Relaxed structures from a DFT study of Ti(NH3)I2 adsorbed on N/Ti-terminated TiN(100)

They can include metastable forms and reference structures, such as a clean host or a free molecule. Learned potentials proposed many of the starting structures, and made any amorphous part.

A slab (H3I2N49Ti49, net moment 0.9 μB), relaxed in rev-vdW-DF2 with the first 48 atoms held:
103
Lattice="10.7848 0 0 -4.148 9.9552 0 0 0 25" pbc="T T F"
N 0.01 0 6
Ti 2.084 0.415 6
N 4.158 0.83 6
Ti 6.232 1.244 6
N 8.306 1.659 6
Ti -0.405 2.074 6
N 1.669 2.489 6
Ti 3.743 2.904 6
N 5.817 3.318 6
Ti 7.891 3.733 6
N -0.82 4.148 6
Ti 1.254 4.563 6
N 3.328 4.978 6
Ti 5.402 5.392 6
N 7.476 5.807 6
Ti -1.234 6.222 6
N 0.84 6.637 6
Ti 2.914 7.052 6
N 4.988 7.466 6
Ti 7.062 7.881 6
N -1.649 8.296 6
Ti 0.425 8.711 6
N 2.499 9.126 6
Ti 4.573 9.54 6
Ti 0.01 0 8.115
N 2.084 0.415 8.115
Ti 4.158 0.83 8.115
N 6.232 1.244 8.115
Ti 8.306 1.659 8.115
N -0.405 2.074 8.115
Ti 1.669 2.489 8.115
N 3.743 2.904 8.115
Ti 5.817 3.318 8.115
N 7.891 3.733 8.115
Ti -0.82 4.148 8.115
N 1.254 4.563 8.115
Ti 3.328 4.978 8.115
N 5.402 5.392 8.115
Ti 7.476 5.807 8.115
N -1.234 6.222 8.115
Ti 0.84 6.637 8.115
N 2.914 7.052 8.115
Ti 4.988 7.466 8.115
N 7.062 7.881 8.115
Ti -1.649 8.296 8.115
N 0.425 8.711 8.115
Ti 2.499 9.126 8.115
N 4.573 9.54 8.115
N 0.01 -0.001 10.24
Ti 2.1 0.43 10.236
N 4.157 0.836 10.25
Ti 6.208 1.251 10.223
N 8.303 1.658 10.239
Ti -0.4 2.077 10.212
N 1.672 2.489 10.241
Ti 7.885 3.732 10.217
N -0.819 4.15 10.241
Ti 1.278 4.549 10.236
N 3.327 4.971 10.25
Ti 5.385 5.385 10.223
N 7.475 5.808 10.238
Ti -1.231 6.22 10.21
N 0.839 6.637 10.239
Ti 2.915 7.032 10.222
N 4.988 7.468 10.238
Ti 7.061 7.88 10.21
N -1.65 8.295 10.24
Ti 0.421 8.73 10.222
N 2.498 9.123 10.238
Ti 4.569 9.541 10.21
N 5.812 3.318 10.258
Ti 3.736 2.902 10.354
Ti 8.306 1.645 12.23
Ti -0.838 4.164 12.231
Ti 7.476 5.824 12.228
Ti 0.824 6.638 12.229
Ti 5 7.477 12.23
Ti -1.662 8.29 12.233
Ti 2.515 9.116 12.227
Ti 6.637 9.932 12.23
Ti 4.194 0.753 12.319
Ti 1.573 2.467 12.275
Ti 5.891 3.338 12.267
Ti 3.334 5.064 12.319
N 2.907 7.079 12.346
N 0.427 8.681 12.344
N 2.067 0.393 12.383
N 6.25 1.243 12.357
N -0.422 2.068 12.399
N 7.893 3.736 12.388
N 1.23 4.572 12.383
N 5.419 5.405 12.358
N -1.239 6.222 12.379
N 7.061 7.881 12.383
N 4.573 9.54 12.38
N 3.729 2.902 12.458
Ti 3.352 2.829 14.363
I 4.423 0.532 15.335
I 3.456 5.362 15.333
H 1.15 1.548 15.537
H 0.82 3.168 15.517
N 1.558 2.477 15.687
H 1.812 2.542 16.681

A slab (H3I2N49Ti49, net moment 0.9 μB), relaxed in rev-vdW-DF2 with the first 48 atoms held:
103
Lattice="10.7848 0 0 -4.148 9.9552 0 0 0 25" pbc="T T F"
N 0.01 0 6
Ti 2.084 0.415 6
N 4.158 0.83 6
Ti 6.232 1.244 6
N 8.306 1.659 6
Ti -0.405 2.074 6
N 1.669 2.489 6
Ti 3.743 2.904 6
N 5.817 3.318 6
Ti 7.891 3.733 6
N -0.82 4.148 6
Ti 1.254 4.563 6
N 3.328 4.978 6
Ti 5.402 5.392 6
N 7.476 5.807 6
Ti -1.234 6.222 6
N 0.84 6.637 6
Ti 2.914 7.052 6
N 4.988 7.466 6
Ti 7.062 7.881 6
N -1.649 8.296 6
Ti 0.425 8.711 6
N 2.499 9.126 6
Ti 4.573 9.54 6
Ti 0.01 0 8.115
N 2.084 0.415 8.115
Ti 4.158 0.83 8.115
N 6.232 1.244 8.115
Ti 8.306 1.659 8.115
N -0.405 2.074 8.115
Ti 1.669 2.489 8.115
N 3.743 2.904 8.115
Ti 5.817 3.318 8.115
N 7.891 3.733 8.115
Ti -0.82 4.148 8.115
N 1.254 4.563 8.115
Ti 3.328 4.978 8.115
N 5.402 5.392 8.115
Ti 7.476 5.807 8.115
N -1.234 6.222 8.115
Ti 0.84 6.637 8.115
N 2.914 7.052 8.115
Ti 4.988 7.466 8.115
N 7.062 7.881 8.115
Ti -1.649 8.296 8.115
N 0.425 8.711 8.115
Ti 2.499 9.126 8.115
N 4.573 9.54 8.115
Ti 2.089 0.417 10.212
N 4.161 0.83 10.24
Ti -0.411 2.072 10.218
N 1.67 2.491 10.241
Ti 3.767 2.89 10.236
N 5.816 3.312 10.25
Ti 7.874 3.725 10.223
N -0.821 4.149 10.238
Ti 1.258 4.561 10.21
N 3.328 4.978 10.239
Ti 5.403 5.373 10.222
N 7.476 5.809 10.238
Ti -1.234 6.221 10.21
N 0.839 6.636 10.24
Ti 2.91 7.071 10.222
N 4.987 7.464 10.239
Ti 7.058 7.883 10.21
N -1.649 8.295 10.24
Ti 0.441 8.726 10.237
N 2.498 9.132 10.25
Ti 4.549 9.548 10.223
N -4.141 9.954 10.239
N 8.3 1.659 10.258
Ti 6.224 1.243 10.354
Ti 1.65 2.505 12.231
Ti -0.82 4.165 12.229
Ti 3.313 4.979 12.23
Ti 7.488 5.818 12.23
Ti 0.826 6.631 12.233
Ti 5.004 7.457 12.227
Ti -1.659 8.273 12.23
Ti -4.138 9.941 12.23
Ti 4.062 0.808 12.274
Ti 8.38 1.678 12.267
Ti 5.822 3.404 12.319
N 5.396 5.42 12.346
N 2.916 7.022 12.345
Ti 2.534 9.049 12.319
N 2.066 0.409 12.399
N -0.403 2.077 12.388
N 3.719 2.912 12.383
N 7.908 3.746 12.359
N 1.25 4.563 12.379
N -1.236 6.222 12.383
N 7.061 7.88 12.38
N 0.407 8.69 12.384
N 4.591 9.539 12.357
N 6.218 1.242 12.458
Ti 5.839 1.169 14.363
I 5.941 3.701 15.334
I 2.765 8.829 15.335
H 3.304 1.502 15.511
H -0.51 9.838 15.526
N 4.043 0.812 15.682
H 4.294 0.873 16.677

A slab (H3I2N49Ti49, net moment 0.9 μB), relaxed in rev-vdW-DF2 with the first 48 atoms held:
103
Lattice="10.7848 0 0 -4.148 9.9552 0 0 0 25" pbc="T T F"
N 0.01 0 6
Ti 2.084 0.415 6
N 4.158 0.83 6
Ti 6.232 1.244 6
N 8.306 1.659 6
Ti -0.405 2.074 6
N 1.669 2.489 6
Ti 3.743 2.904 6
N 5.817 3.318 6
Ti 7.891 3.733 6
N -0.82 4.148 6
Ti 1.254 4.563 6
N 3.328 4.978 6
Ti 5.402 5.392 6
N 7.476 5.807 6
Ti -1.234 6.222 6
N 0.84 6.637 6
Ti 2.914 7.052 6
N 4.988 7.466 6
Ti 7.062 7.881 6
N -1.649 8.296 6
Ti 0.425 8.711 6
N 2.499 9.126 6
Ti 4.573 9.54 6
Ti 0.01 0 8.115
N 2.084 0.415 8.115
Ti 4.158 0.83 8.115
N 6.232 1.244 8.115
Ti 8.306 1.659 8.115
N -0.405 2.074 8.115
Ti 1.669 2.489 8.115
N 3.743 2.904 8.115
Ti 5.817 3.318 8.115
N 7.891 3.733 8.115
Ti -0.82 4.148 8.115
N 1.254 4.563 8.115
Ti 3.328 4.978 8.115
N 5.402 5.392 8.115
Ti 7.476 5.807 8.115
N -1.234 6.222 8.115
Ti 0.84 6.637 8.115
N 2.914 7.052 8.115
Ti 4.988 7.466 8.115
N 7.062 7.881 8.115
Ti -1.649 8.296 8.115
N 0.425 8.711 8.115
Ti 2.499 9.126 8.115
N 4.573 9.54 8.115
N 0.011 0 10.24
Ti 2.085 0.415 10.21
N 4.157 0.83 10.238
Ti 6.231 1.251 10.218
N 8.306 1.663 10.239
Ti -0.407 2.077 10.21
N 1.668 2.488 10.238
Ti 3.744 2.923 10.223
Ti 7.876 3.752 10.223
N -0.818 4.149 10.239
Ti 1.273 4.569 10.222
N 3.334 4.981 10.25
N 7.47 5.806 10.25
Ti -1.254 6.218 10.222
N 0.839 6.638 10.239
Ti 2.935 7.035 10.236
N 4.989 7.463 10.24
Ti 7.054 7.86 10.237
N -1.649 8.297 10.24
Ti 0.428 8.708 10.21
N 2.497 9.124 10.241
Ti 4.572 9.535 10.212
N 5.815 3.324 10.258
Ti 5.401 5.4 10.354
Ti 0.028 0.018 12.23
Ti 4.142 0.824 12.229
Ti 8.32 1.664 12.23
Ti 1.664 2.474 12.23
Ti -0.805 4.136 12.227
Ti 0.833 6.651 12.229
Ti -1.649 8.31 12.234
Ti 2.477 9.137 12.231
Ti 5.828 3.243 12.267
N 1.226 4.558 12.346
Ti 3.251 4.94 12.319
Ti 7.561 5.804 12.319
N -1.206 6.231 12.344
Ti 4.971 7.563 12.274
N 2.084 0.416 12.383
N 6.23 1.242 12.388
N -0.404 2.075 12.38
N 3.738 2.883 12.358
N 7.9 3.717 12.357
N 2.897 7.071 12.383
N 7.074 7.905 12.384
N 0.423 8.715 12.379
N 4.571 9.559 12.398
N 5.399 5.406 12.458
Ti 5.322 5.783 14.363
I 3.022 4.715 15.333
I 7.854 5.675 15.335
H 4.042 7.996 15.512
H 5.666 8.307 15.53
N 4.962 7.577 15.683
H 5 7.32 16.678

A slab (H3I2N49Ti49, net moment 1.9 μB), relaxed in rev-vdW-DF2 with the first 48 atoms held:
103
Lattice="10.7848 0 0 -4.148 9.9552 0 0 0 25" pbc="T T F"
N 0.01 0 6
Ti 2.084 0.415 6
N 4.158 0.83 6
Ti 6.232 1.244 6
N 8.306 1.659 6
Ti -0.405 2.074 6
N 1.669 2.489 6
Ti 3.743 2.904 6
N 5.817 3.318 6
Ti 7.891 3.733 6
N -0.82 4.148 6
Ti 1.254 4.563 6
N 3.328 4.978 6
Ti 5.402 5.392 6
N 7.476 5.807 6
Ti -1.234 6.222 6
N 0.84 6.637 6
Ti 2.914 7.052 6
N 4.988 7.466 6
Ti 7.062 7.881 6
N -1.649 8.296 6
Ti 0.425 8.711 6
N 2.499 9.126 6
Ti 4.573 9.54 6
Ti 0.01 0 8.115
N 2.084 0.415 8.115
Ti 4.158 0.83 8.115
N 6.232 1.244 8.115
Ti 8.306 1.659 8.115
N -0.405 2.074 8.115
Ti 1.669 2.489 8.115
N 3.743 2.904 8.115
Ti 5.817 3.318 8.115
N 7.891 3.733 8.115
Ti -0.82 4.148 8.115
N 1.254 4.563 8.115
Ti 3.328 4.978 8.115
N 5.402 5.392 8.115
Ti 7.476 5.807 8.115
N -1.234 6.222 8.115
Ti 0.84 6.637 8.115
N 2.914 7.052 8.115
Ti 4.988 7.466 8.115
N 7.062 7.881 8.115
Ti -1.649 8.296 8.115
N 0.425 8.711 8.115
Ti 2.499 9.126 8.115
N 4.573 9.54 8.115
N 0.013 0.001 10.238
Ti 2.092 0.409 10.21
N 4.16 0.825 10.244
Ti 6.235 1.222 10.227
N 8.308 1.661 10.24
Ti -0.404 2.073 10.212
N 1.67 2.486 10.238
Ti 3.744 2.908 10.213
N 5.819 3.317 10.239
Ti 7.888 3.735 10.21
N -0.821 4.146 10.24
Ti 1.262 4.579 10.221
N 3.327 4.983 10.248
Ti 5.383 5.406 10.223
N 7.478 5.806 10.239
Ti -1.213 6.228 10.227
N 4.982 7.465 10.248
Ti 7.058 7.879 10.213
N -1.644 8.296 10.244
Ti 0.45 8.694 10.246
Ti 4.561 9.527 10.221
N 0.845 6.638 10.254
Ti 2.901 7.06 10.347
N 2.5 9.121 10.254
Ti 0.017 0.017 12.228
Ti 4.143 0.831 12.237
Ti 8.323 1.668 12.235
Ti 1.656 2.475 12.228
Ti 5.833 3.311 12.227
Ti -0.821 4.129 12.236
Ti 7.49 5.795 12.227
Ti -1.657 8.309 12.237
N 6.226 1.28 12.35
N 1.249 4.533 12.333
Ti 3.337 4.893 12.271
N -1.269 6.214 12.349
Ti 0.756 6.599 12.33
Ti 5.069 7.491 12.27
Ti 2.501 9.217 12.33
N 4.599 9.557 12.334
N 2.085 0.414 12.378
N -0.401 2.071 12.383
N 3.742 2.895 12.388
N 7.892 3.732 12.379
N 5.415 5.384 12.412
N 2.908 7.055 12.44
N 7.069 7.886 12.388
N 0.41 8.721 12.382
Ti 2.971 7.013 14.361
H 5.181 5.542 14.916
I 0.579 6.092 15.323
I 2.9 9.576 15.323
N 4.532 5.975 15.586
H 4.159 5.231 16.185
H 5.075 6.609 16.182

A slab (H3I2N49Ti49, net moment 1.9 μB), relaxed in rev-vdW-DF2 with the first 48 atoms held:
103
Lattice="10.7848 0 0 -4.148 9.9552 0 0 0 25" pbc="T T F"
N 0.01 0 6
Ti 2.084 0.415 6
N 4.158 0.83 6
Ti 6.232 1.244 6
N 8.306 1.659 6
Ti -0.405 2.074 6
N 1.669 2.489 6
Ti 3.743 2.904 6
N 5.817 3.318 6
Ti 7.891 3.733 6
N -0.82 4.148 6
Ti 1.254 4.563 6
N 3.328 4.978 6
Ti 5.402 5.392 6
N 7.476 5.807 6
Ti -1.234 6.222 6
N 0.84 6.637 6
Ti 2.914 7.052 6
N 4.988 7.466 6
Ti 7.062 7.881 6
N -1.649 8.296 6
Ti 0.425 8.711 6
N 2.499 9.126 6
Ti 4.573 9.54 6
Ti 0.01 0 8.115
N 2.084 0.415 8.115
Ti 4.158 0.83 8.115
N 6.232 1.244 8.115
Ti 8.306 1.659 8.115
N -0.405 2.074 8.115
Ti 1.669 2.489 8.115
N 3.743 2.904 8.115
Ti 5.817 3.318 8.115
N 7.891 3.733 8.115
Ti -0.82 4.148 8.115
N 1.254 4.563 8.115
Ti 3.328 4.978 8.115
N 5.402 5.392 8.115
Ti 7.476 5.807 8.115
N -1.234 6.222 8.115
Ti 0.84 6.637 8.115
N 2.914 7.052 8.115
Ti 4.988 7.466 8.115
N 7.062 7.881 8.115
Ti -1.649 8.296 8.115
N 0.425 8.711 8.115
Ti 2.499 9.126 8.115
N 4.573 9.54 8.115
N 0.009 0.003 10.238
Ti 2.083 0.416 10.212
N 4.156 0.828 10.24
Ti 6.229 1.266 10.227
N 8.305 1.664 10.244
Ti -0.413 2.079 10.21
N 1.667 2.488 10.238
Ti 3.755 2.917 10.221
Ti 7.866 3.75 10.245
N -0.825 4.147 10.244
Ti 1.258 4.565 10.213
N 3.334 4.979 10.248
Ti -1.256 6.216 10.227
N 0.838 6.638 10.239
Ti 2.933 7.038 10.224
N 4.989 7.461 10.248
Ti 7.054 7.865 10.221
N -1.648 8.298 10.24
Ti 0.428 8.709 10.21
N 2.497 9.127 10.239
Ti 4.572 9.536 10.213
N 5.816 3.323 10.254
Ti 5.415 5.384 10.347
N 7.471 5.806 10.254
Ti 0.023 0.013 12.228
Ti 4.141 0.821 12.235
Ti 8.321 1.657 12.237
Ti 1.662 2.471 12.228
Ti -0.812 4.135 12.237
Ti 0.826 6.649 12.227
Ti -1.648 8.315 12.236
Ti 2.482 9.133 12.227
N 6.238 1.209 12.35
N 3.717 2.887 12.334
Ti 5.815 3.227 12.33
Ti 3.247 4.953 12.271
Ti 7.56 5.844 12.33
N -1.2 6.23 12.349
Ti 4.979 7.551 12.27
N 7.067 7.911 12.334
N 2.08 0.417 12.383
N -0.406 2.075 12.378
N 7.906 3.723 12.382
N 1.247 4.558 12.388
N 5.408 5.389 12.44
N 2.9 7.06 12.412
N 0.424 8.711 12.379
N 4.574 9.549 12.388
Ti 5.345 5.432 14.361
H 3.132 6.899 14.914
I 5.415 2.87 15.323
I 7.739 6.351 15.323
N 3.789 6.48 15.585
H 3.255 5.854 16.197
H 4.165 7.237 16.166
